Relaxed surfaces of Pd (Fm-3m)

Miller indices refer to the conventional cell with roughly a = 3.9 Å. A slab's termination, or an adsorbate's site, needn't be the most stable one. Unless it was free, the lattice is the bulk crystal's, which may come from another functional.

A (111) slab with S added as an adsorbate (Pd28S, net moment 6.2 μB), relaxed in RPBE with the first 14 atoms held:
29
Lattice="-1.4079 7.3158 0 -7.0396 2.4386 0 0 0 21.1774" pbc="T T F"
Pd 0 0 5.897
Pd -4.224 2.439 5.897
Pd -1.408 2.439 5.897
Pd -5.632 4.877 5.897
Pd -2.816 4.877 5.897
Pd -7.04 7.316 5.897
Pd -4.224 7.316 5.897
Pd -2.816 1.626 8.2
Pd -7.04 4.064 8.2
Pd -4.224 4.064 8.2
Pd -1.408 4.064 8.2
Pd -5.632 6.503 8.2
Pd -2.816 6.503 8.2
Pd -7.04 8.941 8.2
Pd -1.405 0.812 10.481
Pd -5.617 3.249 10.501
Pd -2.816 3.255 10.481
Pd -7.049 5.679 10.501
Pd -4.229 5.704 10.501
Pd -1.408 5.69 10.469
Pd -5.634 8.127 10.481
Pd -4.285 2.483 12.842
Pd -1.338 2.469 12.842
Pd -5.632 4.877 12.787
Pd -2.805 4.889 12.776
Pd -4.232 7.24 12.842
Pd -7.055 7.32 12.776
Pd -8.443 9.739 12.776
S -2.816 1.626 14.308

A (111) slab with S added as an adsorbate (Pd28S, net moment 6.2 μB), relaxed in RPBE with the first 14 atoms held:
29
Lattice="-1.4079 7.3158 0 -7.0396 2.4386 0 0 0 21.1774" pbc="T T F"
Pd 0 0 5.897
Pd -4.224 2.439 5.897
Pd -1.408 2.439 5.897
Pd -5.632 4.877 5.897
Pd -2.816 4.877 5.897
Pd -7.04 7.316 5.897
Pd -4.224 7.316 5.897
Pd -2.816 1.626 8.2
Pd -7.04 4.064 8.2
Pd -4.224 4.064 8.2
Pd -1.408 4.064 8.2
Pd -5.632 6.503 8.2
Pd -2.816 6.503 8.2
Pd -7.04 8.941 8.2
Pd -1.405 0.813 10.484
Pd -5.638 3.253 10.491
Pd -2.817 3.254 10.484
Pd -7.035 5.695 10.491
Pd -4.222 5.683 10.491
Pd -1.408 5.69 10.468
Pd -5.633 8.126 10.484
Pd -4.207 2.435 12.775
Pd -1.419 2.426 12.775
Pd -7.03 2.504 12.842
Pd -5.632 4.877 12.801
Pd -2.877 4.852 12.842
Pd -6.987 7.275 12.842
Pd -4.229 7.332 12.775
S -1.408 5.69 14.319
